Relaxed surfaces of ZnSnP2 (I-42d)

Miller indices refer to the conventional cell with roughly a = 5.6 Å, c = 11.3 Å. A slab's termination, or an adsorbate's site, needn't be the most stable one. Unless it was free, the lattice is the bulk crystal's, which may come from another functional.

A (101) slab (24 P, 12 Sn and 12 Zn atoms), relaxed in r2SCAN+rVV10:
48
Lattice="5.6297 0 0 0 12.614 0 0 0 29.3937" pbc="T T F"
Sn 0.455 0.096 7.388
P 2.399 10.527 7.366
P 1.237 5.869 8.083
Sn 2.426 8.074 8.247
P 3.9 11.636 8.527
Zn 2.357 4.09 9.16
P 1.413 1.822 9.386
Zn 5.45 10.193 9.487
P 4.401 8.157 9.779
Zn 0.078 6.206 10.145
Zn 2.801 0.132 10.332
P 4.2 4.415 10.651
P 1.426 10.883 10.98
Sn 0.003 2.445 11.389
Sn 2.818 8.87 11.653
P 1.279 6.922 12.11
P 4.084 0.66 12.231
Sn 2.837 5.029 12.705
Sn 5.605 11.404 12.942
P 1.373 3.11 13.439
P 4.225 9.425 13.645
Zn 5.627 7.546 13.998
Zn 2.804 1.344 14.118
P 4.356 5.644 14.605
P 1.541 12.058 14.788
Zn 5.619 3.745 15.276
Zn 2.812 10.157 15.396
P 1.41 8.278 15.748
P 4.188 1.979 15.955
Sn 2.79 6.299 16.451
Sn 0.023 0.06 16.689
P 1.27 4.429 17.163
P 4.094 10.781 17.284
Sn 0.003 8.833 17.741
Sn 2.818 2.644 18.005
P 4.24 6.819 18.413
P 1.385 0.674 18.742
Zn 5.616 4.957 19.062
Zn 2.892 11.497 19.249
P 1.586 9.546 19.615
Zn 2.635 7.51 19.907
P 4.227 3.267 20.007
Zn 5.172 0.999 20.234
P 1.085 6.067 20.867
Sn 5.241 9.629 21.146
P 4.051 11.834 21.311
Sn 3.269 4.993 22.006
P 5.214 7.176 22.027

A (101) slab (32 P, 16 Sn and 16 Zn atoms), relaxed in r2SCAN+rVV10 with the first 22 atoms held:
64
Lattice="6.9066 0 0 -2.3177 10.2819 0 0 0 34.4316" pbc="T T F"
Sn 4.612 4.107 14.067
Sn 0 9.247 14.067
P 1.216 1.136 14.697
P 3.51 6.277 14.697
Sn 5.771 0.507 15.327
Sn 1.159 5.648 15.327
P 4.567 2.586 16.069
P -0.045 7.726 16.069
Zn 2.318 2.048 16.586
Zn 4.612 7.189 16.586
P 1.113 3.989 17.216
P 3.408 9.13 17.216
Zn 5.771 3.589 17.846
Zn 1.159 8.73 17.846
P 2.375 0.481 18.363
P 4.669 5.622 18.363
Sn 2.318 5.131 19.105
Sn -2.294 10.271 19.105
P 5.828 2.16 19.735
P 1.216 7.301 19.735
Sn 3.477 1.531 20.365
Sn -1.136 6.672 20.365
P 1.489 6.073 7.374
P 4.858 8.636 8.08
Zn 3.78 2.172 8.319
P 1.952 4.044 8.333
Zn -0.668 6.713 8.26
Sn -0.469 2.968 8.889
Sn 2.528 7.963 8.909
P 3.604 0.032 9.449
P 5.649 5.151 9.854
Sn -1.117 9.738 10.144
Sn 3.254 4.725 10.476
P 0.019 1.536 10.942
P 2.182 6.848 11.157
Zn 4.668 0.952 11.438
Zn -0.058 6.187 11.616
P 3.404 2.892 12.178
P -1.201 8.17 12.152
Zn 1.145 2.52 12.781
Zn 3.493 7.778 12.863
P 0.068 4.576 13.331
P 2.34 9.778 13.321
P 2.254 3.609 21.086
P 4.581 8.755 21.111
Zn 0.013 3.069 21.632
Zn 2.313 8.273 21.578
P 5.703 5.007 22.273
P 1.129 10.17 22.291
Zn 3.434 4.65 22.836
Zn -1.144 9.718 22.928
P 2.306 6.688 23.313
P 0.208 1.549 23.418
Sn 4.821 0.953 24.143
Sn 0.041 6.081 24.187
P 3.562 3.072 24.596
P -1.288 8.19 24.86
Sn 3.137 7.657 25.461
Sn 1.373 2.185 25.622
Zn 0.024 9.743 25.96
Zn 3.796 4.492 26.318
P 0.538 4.718 26.325
P 2.303 9.91 26.281
P 2.245 5.88 27.222
